Trigonal Ti6Al2N from first principles

The starting structure is a guess, made by putting other elements into another crystal's structure, and relaxing or resizing it with learned potentials.

Structure relaxed by r2SCAN in our DFT code. Relaxed separately: the hybrid HSE06 (our DFT code), PBEsol (our DFT code) and the machine-learned potential PET-OMat-S.

Computing times, on virtual CPUs of a shared AMD EPYC server
Method | k-points | One run
r2SCAN (our DFT code) | 6×6×7 | 31 s on 1 CPU
r2SCAN (VASP) | 6×6×7 | not given
PBEsol (our DFT code) | 6×6×7 | 13 s on 1 CPU
r2SCAN+D3(BJ)-ATM (our DFT code) | 6×6×7 | 21 s on 1 CPU
HSE12s (our DFT code) | 6×6×7 | 41 s on 4 CPUs
HSE06 (our DFT code) | 6×6×7 | 40 s on 4 CPUs
PET-OMat-S | n/a | under 1 s on 1 CPU
One run is the wall time to compute the 9-atom cell from scratch, at fixed geometry with those k-points, plus any analysis of its bands, orbitals and charges, which differs between methods.

HSE06 tends to make a metal's bands too wide and its moments too large, so a GGA is often nearer to measurement. The density of states is a broadened average over interpolated bands, and can be 20% or more from the value at the Fermi level itself.

Property | r2SCAN | HSE06 | PBEsol | PET-OMat-S
Formation energy (eV/atom) | −0.733 | −0.709 | −0.710 | −0.685
Volume per atom (Å³) | 15.11 | 14.94 | 14.77 | 15.17
Bulk modulus (GPa) | n/a | n/a | 135 | 126
Density of states at E_F (states/eV per atom) | 0.95 | 0.67 | 1.08 | n/a
Shear modulus (GPa) | n/a | n/a | 32 | 70
Debye temperature from elasticity (K) | n/a | n/a | 370 | 539
Highest phonon at Γ (cm⁻¹) | n/a | n/a | 586 | 548

It has no band gap in r2SCAN, and the states at the Fermi level are mainly Ti d. It has none in HSE12s or HSE06 either.

At 0 K, HSE06 finds it unstable, with imaginary vibration at the zone centre (down to 251i cm⁻¹).

Trigonal, P-3m1 (No. 164), with a = 5.781 Å, c = 4.697 Å
N 1a (0, 0, 0)
Al 2d (2/3, 1/3, 0.247)
Ti 6i (0.1680, 0.3361, 0.256)